Relaxed structures from a DFT study of these cases:
- a 2-atom Ru cluster on bare bixbyite In2O3(111)
- a single Ru adatom on bare bixbyite In2O3(111)
- a 3-atom Ru cluster on bare bixbyite In2O3(111)

They can include metastable forms and reference structures, such as a clean host or a free molecule. Learned potentials proposed many of the starting structures, and made any amorphous part.

A slab (In48O72Ru3, net moment 1.2 μB), relaxed in r2SCAN+rVV10 with the first 40 atoms held:
123
Lattice="14.3236 0 0 -7.1618 12.4046 0 0 0 26.4" pbc="T T F"
O -0.072 6.263 2
O 1.769 9.211 2
O -1.705 9.331 2
O 3.417 6.01 2.369
O -3.668 6.436 2.369
O 0.243 12.359 2.369
O 10.505 0.03 2.508
O 8.788 2.981 2.468
O 1.933 3.287 2.508
O 5.347 3.3 2.468
O 7.343 6.12 2.468
O 9.04 9.083 2.508
In -0.002 8.268 2.784
In 6.966 1.944 2.857
In 9.152 5.06 2.857
In 5.36 5.396 2.857
In -1.804 5.543 2.966
In 3.259 8.071 2.966
In -1.462 11.191 2.966
In 10.611 2.016 3.105
In 3.6 2.203 3.105
In 1.517 5.307 3.093
In 7.267 8.181 3.105
In -3.327 8.433 3.093
In 1.802 11.065 3.093
In 0.326 2.225 3.333
In -5.4 11.005 3.333
In 5.067 11.574 3.333
O 1.904 0.682 3.372
O 12.776 1.308 3.372
O 6.798 10.41 3.372
O 5.116 0.781 3.595
O 11.084 4.04 3.595
O 5.277 7.579 3.595
O -0.347 4.232 3.854
O 3.665 9.989 3.854
O -3.326 10.585 3.854
O 1.596 7.308 4.069
O -1.633 7.364 4.069
O 0.03 10.133 4.069
O 8.788 5.145 4.941
O 7.239 2.179 4.969
O 5.449 5.048 4.962
O 10.511 1.805 5.231
O 3.481 2.373 5.246
O 7.489 8.221 5.256
O -3.894 8.26 5.344
O 1.934 4.882 5.365
O 1.943 11.638 5.386
O 0.321 1.972 5.497
O -5.599 11.151 5.476
O 5.278 11.67 5.49
In 5.388 1.308 5.737
In 10.537 3.979 5.731
In 2.053 0.826 5.784
In 12.567 1.368 5.779
In 5.603 7.141 5.761
In 6.865 10.235 5.866
In -3.575 10.271 5.918
In 0.017 4.134 5.974
In 7.165 4.13 5.965
In 3.541 10.342 6.008
In 1.724 6.95 6.134
In -2.029 7.417 6.135
In 0.209 10.504 6.088
In 8.729 1.15 6.224
In 3.789 4.292 6.163
In 8.973 6.946 6.156
O -0.287 6.257 6.494
O -3.217 12.344 6.473
O -1.916 3.395 6.576
O 5.202 9.073 6.631
O 10.849 5.844 6.673
O 3.789 6.491 6.705
O 1.715 9.066 6.662
O -1.585 9.539 6.667
O 6.823 0.079 6.817
O 5.519 3.105 6.994
O 8.892 3.251 6.987
O 7.085 6.048 6.979
O 12.659 0.968 7.84
O 1.762 0.856 7.971
O -4.022 10.12 7.979
O 7.258 10.6 7.99
O 0.375 3.987 8.109
O 3.455 10.679 8.134
O 9.049 0.772 8.35
O 3.267 4.179 8.321
O 9.219 7.415 8.279
O -1.98 7.429 8.448
In -3.678 12.158 8.547
In -0.3 6.005 8.635
O 1.577 6.905 8.587
In -1.514 2.964 8.834
In 10.746 5.994 8.814
In 3.697 6.257 8.838
In 2.124 9.053 8.787
In -2.097 9.449 8.877
In 5.347 9.595 8.879
In 14.2 0.069 8.991
In 11.002 0.189 9.016
In 7.023 0.378 8.988
In 8.61 9.281 9.012
In 1.848 2.744 9.054
In 9.065 2.947 9.097
In 5.245 3.38 9.087
In 7.372 6.279 9.072
O 7.068 2.453 9.523
O -1.896 4.937 9.472
O 9.023 5.006 9.538
O 5.515 5.392 9.513
O 3.878 8.206 9.478
O 6.859 8.248 9.5
O 10.957 2.247 9.626
O 0.106 1.936 9.921
O 5.409 11.475 9.919
O 3.772 2.181 10.074
O 0.869 9.844 10.161
Ru -0.664 10.794 10.543
Ru 4.717 0.55 10.627
O -4.966 10.003 10.787
Ru -3.312 10.766 11.042
O -1.745 11.605 11.864

A slab (In48O72Ru3, net moment 1.1 μB), relaxed in PBEsol with the first 40 atoms held:
123
Lattice="14.3236 0 0 -7.1618 12.4046 0 0 0 26.4" pbc="T T F"
O -0.072 6.263 2
O 1.769 9.211 2
O -1.705 9.331 2
O 3.417 6.01 2.369
O -3.668 6.436 2.369
O 0.243 12.359 2.369
O 10.505 0.03 2.508
O 8.788 2.981 2.468
O 1.933 3.287 2.508
O 5.347 3.3 2.468
O 7.343 6.12 2.468
O 9.04 9.083 2.508
In -0.002 8.268 2.784
In 6.966 1.944 2.857
In 9.152 5.06 2.857
In 5.36 5.396 2.857
In -1.804 5.543 2.966
In 3.259 8.071 2.966
In -1.462 11.191 2.966
In 10.611 2.016 3.105
In 3.6 2.203 3.105
In 1.517 5.307 3.093
In 7.267 8.181 3.105
In -3.327 8.433 3.093
In 1.802 11.065 3.093
In 0.326 2.225 3.333
In -5.4 11.005 3.333
In 5.067 11.574 3.333
O 1.904 0.682 3.372
O 12.776 1.308 3.372
O 6.798 10.41 3.372
O 5.116 0.781 3.595
O 11.084 4.04 3.595
O 5.277 7.579 3.595
O -0.347 4.232 3.854
O 3.665 9.989 3.854
O -3.326 10.585 3.854
O 1.596 7.308 4.069
O -1.633 7.364 4.069
O 0.03 10.133 4.069
O 7.234 2.179 4.98
O 5.444 5.054 4.974
O 8.79 5.144 4.951
O 10.51 1.808 5.236
O 3.487 2.371 5.255
O 7.484 8.219 5.263
O 1.935 4.885 5.383
O -3.893 8.258 5.355
O 1.944 11.636 5.401
O 0.32 1.974 5.502
O -5.598 11.152 5.485
O 5.28 11.666 5.499
In 5.387 1.308 5.749
In 10.534 3.981 5.74
In 2.054 0.829 5.797
In 12.566 1.369 5.79
In 5.6 7.14 5.771
In 6.868 10.232 5.887
In -3.578 10.27 5.929
In 0.016 4.135 5.985
In 7.163 4.132 5.979
In 3.543 10.342 6.026
In 1.729 6.954 6.144
In -2.031 7.414 6.144
In 0.21 10.504 6.093
In 8.729 1.152 6.244
In 3.79 4.291 6.191
In 8.97 6.945 6.175
O -0.282 6.261 6.515
O -3.219 12.342 6.501
O -1.916 3.395 6.59
O 10.846 5.845 6.697
O 3.788 6.486 6.739
O 1.718 9.068 6.687
O 5.204 9.073 6.658
O -1.584 9.539 6.684
O 6.827 0.08 6.837
O 5.514 3.111 7.019
O 8.89 3.249 7.006
O 7.082 6.05 7
O 12.652 0.975 7.862
O 1.76 0.859 7.995
O -4.029 10.109 8.002
O 7.265 10.591 8.033
O 0.369 3.985 8.132
O 3.456 10.675 8.168
O 9.206 7.404 8.304
O 9.049 0.778 8.381
O 3.272 4.175 8.372
O -1.98 7.429 8.471
O 1.576 6.915 8.632
In -3.689 12.149 8.579
In -0.299 6.005 8.659
In 10.746 5.99 8.842
In 2.117 9.059 8.82
In -1.518 2.97 8.863
In 3.698 6.266 8.875
In -2.083 9.451 8.886
In 5.348 9.593 8.917
In 14.192 0.075 9.011
In 11.004 0.194 9.049
In 7.019 0.389 9.008
In 1.845 2.741 9.083
In 9.068 2.953 9.126
In 5.256 3.387 9.122
In 7.371 6.28 9.1
In 8.617 9.267 9.058
O -1.89 4.944 9.523
O 3.866 8.216 9.543
O 7.073 2.454 9.579
O 9.026 5.01 9.59
O 5.513 5.401 9.569
O 6.864 8.252 9.576
O 10.96 2.247 9.677
O 0.108 1.937 9.962
O 5.41 11.478 9.962
O 3.789 2.162 10.12
O 0.832 9.885 10.178
Ru 4.728 0.552 10.647
Ru -0.688 10.815 10.57
O -4.837 9.827 10.858
Ru -3.284 10.755 11.017
O -1.764 11.622 11.881

A slab (In48O72Ru3, net moment 1.1 μB), relaxed in rev-vdW-DF2 with the first 40 atoms held:
123
Lattice="14.3236 0 0 -7.1618 12.4046 0 0 0 26.4" pbc="T T F"
O -0.072 6.263 2
O 1.769 9.211 2
O -1.705 9.331 2
O 3.417 6.01 2.369
O -3.668 6.436 2.369
O 0.243 12.359 2.369
O 10.505 0.03 2.508
O 8.788 2.981 2.468
O 1.933 3.287 2.508
O 5.347 3.3 2.468
O 7.343 6.12 2.468
O 9.04 9.083 2.508
In -0.002 8.268 2.784
In 6.966 1.944 2.857
In 9.152 5.06 2.857
In 5.36 5.396 2.857
In -1.804 5.543 2.966
In 3.259 8.071 2.966
In -1.462 11.191 2.966
In 10.611 2.016 3.105
In 3.6 2.203 3.105
In 1.517 5.307 3.093
In 7.267 8.181 3.105
In -3.327 8.433 3.093
In 1.802 11.065 3.093
In 0.326 2.225 3.333
In -5.4 11.005 3.333
In 5.067 11.574 3.333
O 1.904 0.682 3.372
O 12.776 1.308 3.372
O 6.798 10.41 3.372
O 5.116 0.781 3.595
O 11.084 4.04 3.595
O 5.277 7.579 3.595
O -0.347 4.232 3.854
O 3.665 9.989 3.854
O -3.326 10.585 3.854
O 1.596 7.308 4.069
O -1.633 7.364 4.069
O 0.03 10.133 4.069
O 7.244 2.177 5
O 5.441 5.048 4.995
O 8.788 5.15 4.971
O 10.509 1.809 5.256
O 3.487 2.37 5.273
O 7.483 8.219 5.282
O 1.935 4.88 5.404
O -3.894 8.262 5.381
O 1.947 11.638 5.424
O 0.312 1.972 5.527
O -5.594 11.156 5.511
O 5.283 11.663 5.524
In 5.394 1.304 5.773
In 10.536 3.988 5.768
In 5.592 7.137 5.799
In 2.047 0.838 5.854
In 12.56 1.359 5.853
In 6.875 10.232 5.939
In 0.01 4.135 6.016
In 7.165 4.132 6.022
In -3.573 10.277 5.964
In 3.546 10.339 6.057
In 0.206 10.5 6.109
In 3.787 4.283 6.236
In 1.733 6.959 6.157
In 8.966 6.953 6.22
In -2.023 7.414 6.167
In 8.739 1.152 6.293
O -3.214 12.347 6.55
O -1.923 3.397 6.641
O -0.277 6.264 6.565
O 1.717 9.064 6.729
O 5.203 9.065 6.707
O -1.581 9.538 6.73
O 10.849 5.849 6.753
O 3.783 6.486 6.798
O 6.825 0.073 6.893
O 5.521 3.099 7.078
O 8.896 3.256 7.072
O 7.073 6.051 7.063
O 12.651 0.965 7.94
O 1.764 0.871 8.068
O -4.012 10.128 8.07
O 7.262 10.595 8.09
O 0.361 3.977 8.183
O 3.461 10.677 8.218
O 9.051 0.771 8.44
O 3.271 4.166 8.424
O 9.206 7.42 8.356
O -1.974 7.436 8.535
In -0.295 6.008 8.738
O 1.574 6.92 8.715
In -3.661 12.173 8.651
In -1.526 2.969 8.948
In 10.746 6.005 8.919
In 2.11 9.066 8.885
In 3.686 6.262 8.957
In -2.072 9.458 8.978
In 5.347 9.588 8.999
In 14.201 0.072 9.112
In 7.023 0.362 9.083
In 8.625 9.283 9.133
In 10.995 0.182 9.152
In 1.837 2.757 9.182
In 9.064 2.956 9.211
In 5.256 3.38 9.196
In 7.364 6.285 9.181
O -1.892 4.946 9.618
O 3.861 8.219 9.633
O 7.068 2.434 9.675
O 9.024 5.019 9.683
O 5.505 5.397 9.663
O 6.87 8.259 9.676
O 10.955 2.243 9.789
O 0.102 1.941 10.076
O 5.412 11.468 10.073
O 3.779 2.175 10.234
O 0.855 9.883 10.29
Ru -0.678 10.809 10.693
Ru 4.717 0.555 10.771
O -4.883 9.874 10.958
Ru -3.296 10.758 11.166
O -1.749 11.625 12.02
